Relaxed structures: AlAs0.75P0.25/Ge on GaAs(110)

Each layer is strained to the substrate's lattice, and an alloy is one quasirandom cell.

A superlattice of the two layers (Al32As24Ge64P8), relaxed in r2SCAN:
128
Lattice="7.9917 0 0 0 11.302 0 0 0 31.8026" pbc="T T T"
As 1.997 4.186 1.003
As 5.995 4.188 1.021
Al 3.997 5.611 0.985
Al 7.991 5.615 0.992
As 1.997 9.839 1.019
As 5.994 9.841 1.004
Al 3.998 11.274 1.002
Al 7.989 11.272 0.99
As 4.006 1.346 3.039
As 7.981 1.348 3.019
Al 1.999 2.744 2.992
Al 5.992 2.785 3.046
As 4.004 6.965 3.023
As 7.984 6.966 3.037
Al 2.001 8.371 2.993
Al 5.99 8.385 2.979
As 2.004 4.178 4.977
P 5.986 4.175 4.991
Al 4.038 5.563 5.028
Al 7.949 5.551 5.04
As 2.007 9.797 4.978
As 5.984 9.797 4.976
Al 0 11.2 4.983
Al 3.996 11.237 5.036
P 4.004 1.348 6.946
As 7.984 1.351 6.938
Al 2.041 2.708 6.929
Al 5.952 2.742 6.897
P 4.002 6.979 6.942
P 7.985 6.978 6.945
Al 1.998 8.311 6.927
Al 5.994 8.319 6.932
As 2.004 4.175 8.881
As 5.987 4.174 8.884
Al 3.998 5.6 8.876
Al 7.989 5.591 8.871
As 2.006 9.802 8.88
As 5.985 9.803 8.879
Al 7.986 11.215 8.909
Al 4.002 11.25 8.872
As 4.004 1.348 10.899
As 7.983 1.35 10.9
Al 2 2.76 10.877
Al 5.991 2.795 10.914
As 4.002 6.975 10.902
As 7.985 6.975 10.902
Al 2.004 8.391 10.88
Al 5.987 8.399 10.875
As 2.004 4.174 12.863
P 5.986 4.171 12.854
Al 7.948 5.544 12.911
Al 4.038 5.553 12.907
As 2.007 9.796 12.867
As 5.985 9.796 12.869
Al 0 11.193 12.871
Al 3.996 11.231 12.908
P 4.005 1.358 14.813
As 7.985 1.375 14.814
Al 2.05 2.733 14.836
Al 5.944 2.774 14.785
P 4.004 6.987 14.819
P 7.984 6.985 14.815
Al 1.998 8.326 14.83
Al 5.994 8.339 14.843
Ge 5.984 4.269 16.742
Ge 2.003 9.891 16.743
Ge 3.999 0.029 16.798
Ge 2.008 4.268 16.758
Ge -0.001 5.68 16.805
Ge 3.997 5.698 16.823
Ge 5.989 9.892 16.758
Ge 7.989 11.299 16.848
Ge 0.001 1.506 18.784
Ge 3.995 1.51 18.765
Ge 1.997 2.93 18.801
Ge 5.994 2.927 18.787
Ge 0.001 7.166 18.769
Ge 3.995 7.169 18.786
Ge 2.001 8.586 18.807
Ge 5.991 8.582 18.813
Ge 0 0.094 20.789
Ge 3.996 0.092 20.773
Ge 1.997 4.323 20.805
Ge 5.995 4.323 20.795
Ge 0 5.74 20.77
Ge 3.996 5.736 20.777
Ge 1.997 9.981 20.808
Ge 5.995 9.981 20.81
Ge 0 1.503 22.789
Ge 3.996 1.502 22.778
Ge 1.998 2.915 22.802
Ge 5.994 2.916 22.798
Ge 0 7.151 22.777
Ge 3.996 7.15 22.78
Ge 1.998 8.565 22.8
Ge 5.993 8.565 22.802
Ge 0 0.09 24.785
Ge 3.996 0.091 24.781
Ge 1.998 4.329 24.798
Ge 5.994 4.329 24.798
Ge 0 5.742 24.78
Ge 3.996 5.742 24.781
Ge 1.998 9.979 24.799
Ge 5.994 9.979 24.799
Ge 0 1.505 26.779
Ge 3.996 1.505 26.779
Ge 1.998 2.919 26.798
Ge 5.994 2.92 26.802
Ge 0 7.155 26.778
Ge 3.996 7.154 26.779
Ge 1.998 8.568 26.8
Ge 5.994 8.568 26.798
Ge 0 0.106 28.778
Ge 3.996 0.106 28.782
Ge 1.998 4.344 28.793
Ge 5.994 4.344 28.803
Ge 0 5.759 28.783
Ge 3.995 5.758 28.782
Ge 1.998 9.996 28.795
Ge 5.994 9.995 28.792
Ge 5.995 2.849 30.749
Ge 1.997 2.852 30.735
Ge 1.998 8.51 30.742
Ge 5.994 8.505 30.736
Ge 0.002 1.44 30.821
Ge 3.994 1.441 30.828
Ge 0.001 7.097 30.827
Ge 3.995 7.097 30.824
